Relaxed crystal structures

ScHf5N5 (C2/m), relaxed in r2SCAN+rVV10:
{"group": "C2/m", "cell": {"a": 10.064, "b": 4.525, "c": 6.35, "beta": 108.66}, "sites": [["Sc", "2a", 0, 0, 0], ["Hf", "2c", 0, 0, 0.5], ["Hf", "4i", 0.3311, 0, 0.1638], ["Hf", "4i", 0.3312, 0, 0.6695], ["N", "2b", 0, 0.5, 0], ["N", "4i", 0.1665, 0, 0.3319], ["N", "4i", 0.1692, 0, 0.8365]]}

Sc5Hf5Si6 (Amm2), relaxed in r2SCAN+rVV10:
{"group": "Amm2", "cell": {"a": 5.644, "b": 13.628, "c": 7.854}, "sites": [["Sc", "2a", 0, 0, 0], ["Sc", "4d", 0, 0.1224, 0.3683], ["Sc", "4e", 0.5, 0.1222, 0.1243], ["Hf", "2b", 0.5, 0, 0.4934], ["Hf", "8f", 0.2505, 0.1661, 0.7446], ["Si", "2a", 0, 0, 0.6396], ["Si", "2b", 0.5, 0, 0.8497], ["Si", "4d", 0, 0.1979, 0.0477], ["Si", "4e", 0.5, 0.1967, 0.4427]]}

Sc5Hf5Si6 (Amm2), relaxed in r2SCAN+rVV10:
{"group": "Amm2", "cell": {"a": 5.557, "b": 13.561, "c": 7.849}, "sites": [["Hf", "2a", 0, 0, 0], ["Hf", "4d", 0, 0.124, 0.3693], ["Hf", "4e", 0.5, 0.1241, 0.1219], ["Sc", "2b", 0.5, 0, 0.4939], ["Sc", "8f", 0.2492, 0.1667, 0.7471], ["Si", "2a", 0, 0, 0.6347], ["Si", "2b", 0.5, 0, 0.8583], ["Si", "4d", 0, 0.1946, 0.0518], ["Si", "4e", 0.5, 0.195, 0.4415]]}

Sc5Hf5Ge6 (Amm2), relaxed in r2SCAN+rVV10:
{"group": "Amm2", "cell": {"a": 5.618, "b": 13.673, "c": 7.919}, "sites": [["Sc", "2a", 0, 0, 0], ["Sc", "8f", 0.2508, 0.1669, 0.2536], ["Hf", "2b", 0.5, 0, 0.5079], ["Hf", "4d", 0, 0.1234, 0.6284], ["Hf", "4e", 0.5, 0.1233, 0.8749], ["Ge", "2a", 0, 0, 0.363], ["Ge", "2b", 0.5, 0, 0.1414], ["Ge", "4d", 0, 0.1944, 0.9481], ["Ge", "4e", 0.5, 0.195, 0.5578]]}

ScHf3Si4 (Pm), relaxed in r2SCAN+rVV10:
{"group": "Pm", "cell": {"a": 5.249, "b": 3.721, "c": 6.969, "beta": 90.33}, "sites": [["Sc", "1a", 0, 0, 0], ["Hf", "1a", 0.2542, 0, 0.5013], ["Hf", "1b", 0.4982, 0.5, 0.1498], ["Hf", "1b", 0.7487, 0.5, 0.6447], ["Si", "1a", 0.5143, 0, 0.8656], ["Si", "1a", 0.737, 0, 0.3664], ["Si", "1b", 0.0123, 0.5, 0.2828], ["Si", "1b", 0.2347, 0.5, 0.7826]]}

ScHf6N (C2/c), relaxed in r2SCAN+rVV10:
{"group": "C2/c", "cell": {"a": 10.681, "b": 5.545, "c": 10.947, "beta": 100.2}, "sites": [["Sc", "4e", 0, 0.0849, 0.25], ["Hf", "8f", 0.0731, 0.4178, 0.896], ["Hf", "8f", 0.1425, 0.0773, 0.5376], ["Hf", "8f", 0.2135, 0.417, 0.1748], ["N", "4c", 0.25, 0.25, 0]]}

ScHf3Si4 (Pmm2), relaxed in r2SCAN+rVV10:
{"group": "Pmm2", "cell": {"a": 3.73, "b": 3.709, "c": 9.815}, "sites": [["Sc", "1a", 0, 0, 0.142], ["Hf", "1b", 0, 0.5, 0.8511], ["Hf", "1c", 0.5, 0, 0.6435], ["Hf", "1d", 0.5, 0.5, 0.3544], ["Si", "1a", 0, 0, 0.4173], ["Si", "1b", 0, 0.5, 0.5765], ["Si", "1c", 0.5, 0, 0.9186], ["Si", "1d", 0.5, 0.5, 0.0756]]}
